Relaxed structures: I4/mcm FeSn2(110) on P63/mmc Ti3AlC2(0001)

1 cell of FeSn2(110) on 6 of Ti3AlC2(0001), with [001] along [1-100]; the film is strained by +0.3% and −0.7% in the plane and +0.3% along its normal. The learned potential PET-MAD placed the film on the substrate, for up to three pairs of terminations. DFT then relaxed up to 6 Å on each side of the interface, with the rest of the substrate held and the rest of the film rigid, and the same atoms of each slab alone.

The interface (12 Al, 24 C, 12 Fe, 24 Sn and 36 Ti atoms), relaxed in r2SCAN+rVV10:
108
Lattice="0 5.3121 0 -9.2008 0 0 0 0 44.8" pbc="T T F"
Al -7.664 2.655 7.07
Al -4.597 2.655 7.07
Al -1.53 2.655 7.07
Al -9.197 5.311 7.07
Al -6.13 5.311 7.07
Al -3.063 5.311 7.07
Ti -6.135 1.77 9.309
Ti -3.068 1.77 9.309
Ti -0.001 1.77 9.309
Ti -7.669 4.426 9.309
Ti -4.602 4.426 9.309
Ti -1.535 4.426 9.309
C -7.668 0.884 10.398
C -4.601 0.884 10.398
C -1.534 0.884 10.398
C -6.135 3.54 10.398
C -3.068 3.54 10.398
C -0.001 3.54 10.398
Ti -6.136 0 11.678
Ti -3.069 0 11.678
Ti -0.002 0 11.678
Ti -7.669 2.656 11.678
Ti -4.602 2.656 11.678
Ti -1.535 2.656 11.678
C -6.134 1.771 12.967
C -3.067 1.771 12.967
C 0 1.771 12.967
C -7.667 4.427 12.967
C -4.6 4.427 12.967
C -1.534 4.427 12.967
Ti -7.667 0.885 14.045
Ti -4.6 0.885 14.045
Ti -1.534 0.885 14.045
Ti -6.134 3.541 14.045
Ti -3.067 3.541 14.045
Ti 0 3.541 14.045
Al -6.134 0 16.326
Al -3.067 0 16.326
Al 0 0 16.326
Al -7.667 2.656 16.326
Al -4.6 2.656 16.326
Al -1.534 2.656 16.326
Ti -7.667 0.885 18.606
Ti -4.6 0.885 18.606
Ti -1.534 0.885 18.606
Ti -6.134 3.541 18.606
Ti -3.067 3.541 18.606
Ti 0 3.541 18.606
C -6.134 1.773 19.684
C -3.067 1.773 19.684
C 0 1.771 19.686
C -7.668 4.429 19.684
C -4.601 4.428 19.686
C -1.534 4.429 19.684
Ti -6.126 0.003 20.975
Ti -3.076 0.003 20.975
Ti -0.001 0 20.975
Ti -7.676 2.659 20.975
Ti -4.601 2.656 20.975
Ti -1.526 2.659 20.975
C -7.692 0.893 22.263
C -4.601 0.876 22.293
C -1.511 0.893 22.263
C -6.111 3.549 22.263
C -3.091 3.549 22.263
C -0.001 3.532 22.293
Ti -6.179 1.776 23.313
Ti -3.024 1.776 23.314
Ti -7.625 4.432 23.314
Ti -1.579 4.432 23.313
Ti -0.001 1.76 23.4
Ti -4.601 4.416 23.4
Sn -4.603 2.19 25.46
Sn -0.003 4.846 25.46
Fe -6.89 0.78 25.958
Fe -2.318 0.779 25.959
Fe -6.918 3.435 25.959
Fe -2.29 3.436 25.958
Sn -0.004 2.152 26.821
Sn -4.605 4.808 26.821
Sn -6.099 2.13 28.375
Sn -3.113 2.13 28.374
Sn -7.713 4.786 28.374
Sn -1.498 4.786 28.375
Sn -0.006 2.123 29.853
Sn -4.606 4.779 29.853
Fe -6.907 0.799 30.691
Fe -2.306 0.799 30.691
Fe -6.907 3.455 30.691
Fe -2.306 3.455 30.691
Sn -4.606 2.127 31.517
Sn -0.006 4.783 31.517
Sn -7.724 2.127 33.015
Sn -1.489 2.127 33.015
Sn -6.089 4.783 33.015
Sn -3.124 4.783 33.015
Sn -4.606 2.127 34.513
Sn -0.006 4.783 34.513
Fe -6.907 0.799 35.338
Fe -2.306 0.799 35.338
Fe -6.907 3.455 35.338
Fe -2.306 3.455 35.338
Sn -0.006 2.127 36.164
Sn -4.606 4.783 36.164
Sn -6.089 2.127 37.662
Sn -3.124 2.127 37.662
Sn -7.724 4.783 37.662
Sn -1.489 4.783 37.662

The strained slab of I4/mcm FeSn2(110) alone (12 Fe and 24 Sn atoms), relaxed in r2SCAN+rVV10:
36
Lattice="0 5.3121 0 -9.2008 0 0 0 0 25.6" pbc="T T F"
Sn -4.604 2.137 6.526
Sn -0.003 4.793 6.526
Fe -6.904 0.811 7.518
Fe -2.304 0.806 7.518
Fe -6.904 3.462 7.518
Fe -2.304 3.468 7.518
Sn -0.004 2.137 7.951
Sn -4.605 4.793 7.951
Sn -6.067 2.137 9.751
Sn -3.14 2.137 9.75
Sn -7.741 4.793 9.75
Sn -1.467 4.793 9.751
Sn -0.004 2.137 11.118
Sn -4.604 4.793 11.118
Fe -6.904 0.809 12.051
Fe -2.304 0.809 12.051
Fe -6.904 3.465 12.051
Fe -2.304 3.465 12.051
Sn -4.604 2.137 12.877
Sn -0.004 4.793 12.877
Sn -7.722 2.137 14.375
Sn -1.486 2.137 14.375
Sn -6.087 4.793 14.375
Sn -3.121 4.793 14.375
Sn -4.604 2.137 15.872
Sn -0.004 4.793 15.872
Fe -6.904 0.809 16.698
Fe -2.304 0.809 16.698
Fe -6.904 3.465 16.698
Fe -2.304 3.465 16.698
Sn -0.004 2.137 17.524
Sn -4.604 4.793 17.524
Sn -6.087 2.137 19.021
Sn -3.121 2.137 19.021
Sn -7.722 4.793 19.021
Sn -1.486 4.793 19.021

The interface (12 Al, 24 C, 12 Fe, 24 Sn and 36 Ti atoms), relaxed in r2SCAN+rVV10:
108
Lattice="0 5.3121 0 -9.2008 0 0 0 0 44.8" pbc="T T F"
Al -7.664 2.655 6.888
Al -4.597 2.655 6.888
Al -1.53 2.655 6.888
Al -9.197 5.311 6.888
Al -6.13 5.311 6.888
Al -3.063 5.311 6.888
Ti -6.135 1.77 9.127
Ti -3.068 1.77 9.127
Ti -0.001 1.77 9.127
Ti -7.669 4.426 9.127
Ti -4.602 4.426 9.127
Ti -1.535 4.426 9.127
C -7.668 0.884 10.216
C -4.601 0.884 10.216
C -1.534 0.884 10.216
C -6.135 3.54 10.216
C -3.068 3.54 10.216
C -0.001 3.54 10.216
Ti -6.136 0 11.496
Ti -3.069 0 11.496
Ti -0.002 0 11.496
Ti -7.669 2.656 11.496
Ti -4.602 2.656 11.496
Ti -1.535 2.656 11.496
C -6.134 1.771 12.785
C -3.067 1.771 12.785
C 0 1.771 12.785
C -7.667 4.427 12.785
C -4.6 4.427 12.785
C -1.534 4.427 12.785
Ti -7.667 0.885 13.863
Ti -4.6 0.885 13.863
Ti -1.534 0.885 13.863
Ti -6.134 3.541 13.863
Ti -3.067 3.541 13.863
Ti 0 3.541 13.863
Al -6.134 0 16.144
Al -3.067 0 16.144
Al 0 0 16.144
Al -7.667 2.656 16.144
Al -4.6 2.656 16.144
Al -1.534 2.656 16.144
Ti -7.667 0.885 18.424
Ti -4.6 0.885 18.424
Ti -1.534 0.885 18.424
Ti -6.134 3.541 18.424
Ti -3.067 3.541 18.424
Ti 0 3.541 18.424
C -6.134 1.768 19.504
C -3.066 1.769 19.502
C -0.001 1.769 19.502
C -7.667 4.425 19.502
C -4.601 4.425 19.502
C -1.534 4.424 19.504
Ti -7.666 2.651 20.788
Ti -4.602 2.651 20.788
Ti -1.534 2.651 20.789
Ti -6.134 5.307 20.789
Ti -3.066 5.307 20.788
Ti -0.002 5.307 20.788
C -7.673 0.883 22.09
C -4.595 0.883 22.089
C -1.534 0.862 22.101
C -9.196 3.539 22.09
C -6.134 3.518 22.101
C -3.073 3.539 22.089
Ti -9.197 1.763 23.135
Ti -3.072 1.764 23.135
Ti -7.673 4.419 23.136
Ti -4.596 4.42 23.135
Ti -6.134 1.754 23.165
Ti -1.534 4.41 23.165
Sn -3.068 0.021 25.457
Sn -0.006 0.022 25.457
Sn -7.668 2.677 25.457
Sn -4.606 2.678 25.457
Sn -6.138 0.067 26.587
Sn -1.538 2.723 26.587
Fe -8.45 1.395 27.692
Fe -3.827 1.395 27.692
Fe -8.427 4.051 27.692
Fe -3.849 4.052 27.692
Sn -1.538 0.051 28.505
Sn -6.139 2.707 28.505
Sn -7.611 0.054 29.963
Sn -4.666 0.054 29.964
Sn -3.011 2.71 29.964
Sn -0.066 2.71 29.963
Sn -1.538 0.058 31.468
Sn -6.138 2.713 31.468
Fe -8.439 1.386 32.294
Fe -3.838 1.386 32.294
Fe -8.439 4.042 32.294
Fe -3.838 4.042 32.294
Sn -6.138 0.058 33.12
Sn -1.538 2.713 33.12
Sn -3.021 0.058 34.617
Sn -0.055 0.058 34.617
Sn -7.621 2.713 34.617
Sn -4.656 2.713 34.617
Sn -6.138 0.058 36.115
Sn -1.538 2.713 36.115
Fe -8.439 1.386 36.941
Fe -3.838 1.386 36.941
Fe -8.439 4.042 36.941
Fe -3.838 4.042 36.941
Sn -1.538 0.058 37.767
Sn -6.138 2.713 37.767

The strained slab of I4/mcm FeSn2(110) alone (12 Fe and 24 Sn atoms), relaxed in r2SCAN+rVV10:
36
Lattice="0 5.3121 0 -9.2008 0 0 0 0 25.6" pbc="T T F"
Sn -7.68 2.652 6.525
Sn -4.603 2.652 6.526
Sn -3.078 5.308 6.525
Sn -0.001 5.308 6.525
Sn -1.54 2.652 8.049
Sn -6.139 5.308 8.049
Fe -8.44 1.323 8.937
Fe -3.84 1.324 8.94
Fe -8.44 3.98 8.937
Fe -3.84 3.98 8.94
Sn -6.14 2.652 9.7
Sn -1.539 5.308 9.7
Sn -3.011 2.652 11.24
Sn -0.067 2.652 11.237
Sn -7.611 5.308 11.237
Sn -4.668 5.308 11.24
Sn -6.139 2.653 12.723
Sn -1.538 5.309 12.723
Fe -8.439 1.325 13.549
Fe -3.838 1.325 13.549
Fe -8.439 3.981 13.549
Fe -3.838 3.981 13.549
Sn -1.538 2.653 14.375
Sn -6.139 5.309 14.375
Sn -7.621 2.653 15.872
Sn -4.656 2.653 15.872
Sn -3.021 5.309 15.872
Sn -0.056 5.309 15.872
Sn -1.538 2.653 17.37
Sn -6.139 5.309 17.37
Fe -8.439 1.325 18.196
Fe -3.838 1.325 18.196
Fe -8.439 3.981 18.196
Fe -3.838 3.981 18.196
Sn -6.139 2.653 19.021
Sn -1.538 5.309 19.021

The interface (12 Al, 24 C, 12 Fe, 24 Sn and 36 Ti atoms), relaxed in r2SCAN+rVV10:
108
Lattice="0 5.3121 0 -9.2008 0 0 0 0 44.8" pbc="T T F"
Ti -7.669 0.886 7.285
Ti -4.602 0.886 7.285
Ti -1.535 0.886 7.285
Ti -6.135 3.542 7.285
Ti -3.068 3.542 7.285
Ti -0.001 3.542 7.285
C -6.134 1.771 8.324
C -3.067 1.771 8.324
C 0 1.771 8.324
C -7.668 4.427 8.324
C -4.601 4.427 8.324
C -1.534 4.427 8.324
Ti -6.136 0.001 9.642
Ti -3.069 0.001 9.642
Ti -0.002 0.001 9.642
Ti -7.669 2.657 9.642
Ti -4.602 2.657 9.642
Ti -1.535 2.657 9.642
C -7.666 0.886 10.92
C -4.599 0.886 10.92
C -1.532 0.886 10.92
C -9.2 3.542 10.92
C -6.133 3.542 10.92
C -3.066 3.542 10.92
Ti -6.134 1.771 11.993
Ti -3.067 1.771 11.993
Ti 0 1.771 11.993
Ti -7.667 4.427 11.993
Ti -4.6 4.427 11.993
Ti -1.534 4.427 11.993
Al -6.134 0 14.273
Al -3.067 0 14.273
Al 0 0 14.273
Al -7.667 2.656 14.273
Al -4.6 2.656 14.273
Al -1.534 2.656 14.273
Ti -6.134 1.771 16.554
Ti -3.067 1.771 16.554
Ti 0 1.771 16.554
Ti -7.667 4.427 16.554
Ti -4.6 4.427 16.554
Ti -1.534 4.427 16.554
C -7.667 0.885 17.632
C -4.6 0.885 17.632
C -1.534 0.885 17.632
C -6.134 3.541 17.632
C -3.067 3.541 17.632
C 0 3.541 17.632
Ti -6.129 0.003 18.922
Ti -3.071 0.003 18.922
Ti -4.6 2.649 18.925
Ti -7.671 2.659 18.922
Ti -1.529 2.659 18.922
Ti 0.001 5.305 18.925
C -6.113 1.759 20.206
C -3.087 1.759 20.206
C 0 1.79 20.209
C -7.687 4.415 20.206
C -4.6 4.447 20.209
C -1.512 4.415 20.206
Ti -7.66 0.89 21.24
Ti -1.539 0.889 21.241
Ti -6.139 3.545 21.241
Ti -3.06 3.546 21.24
Ti -4.6 0.874 21.411
Ti 0.001 3.53 21.411
Al -9.196 0.663 23.499
Al -7.047 2.357 23.48
Al -2.152 2.355 23.476
Al -4.595 3.319 23.499
Al -6.752 5.011 23.476
Al -2.446 5.013 23.48
Sn -4.609 0.409 25.001
Sn -0.008 3.065 25.001
Fe -6.977 1.292 25.824
Fe -2.262 1.31 25.83
Fe -2.376 3.948 25.824
Fe -6.862 3.966 25.83
Sn -0.021 0.15 26.669
Sn -4.621 2.807 26.668
Sn -6.096 0.078 28.16
Sn -3.139 0.077 28.16
Sn -7.739 2.733 28.16
Sn -1.496 2.734 28.16
Sn -0.017 0.065 29.658
Sn -4.617 2.721 29.658
Fe -6.917 1.395 30.472
Fe -2.317 1.395 30.472
Fe -6.917 4.051 30.472
Fe -2.317 4.051 30.472
Sn -4.617 0.067 31.297
Sn -0.017 2.723 31.297
Sn -7.735 0.067 32.795
Sn -1.499 0.067 32.795
Sn -6.1 2.723 32.795
Sn -3.134 2.723 32.795
Sn -4.617 0.067 34.293
Sn -0.017 2.723 34.293
Fe -6.917 1.395 35.118
Fe -2.317 1.395 35.118
Fe -6.917 4.051 35.118
Fe -2.317 4.051 35.118
Sn -0.017 0.067 35.944
Sn -4.617 2.723 35.944
Sn -6.1 0.067 37.442
Sn -3.134 0.067 37.442
Sn -7.735 2.723 37.442
Sn -1.499 2.723 37.442
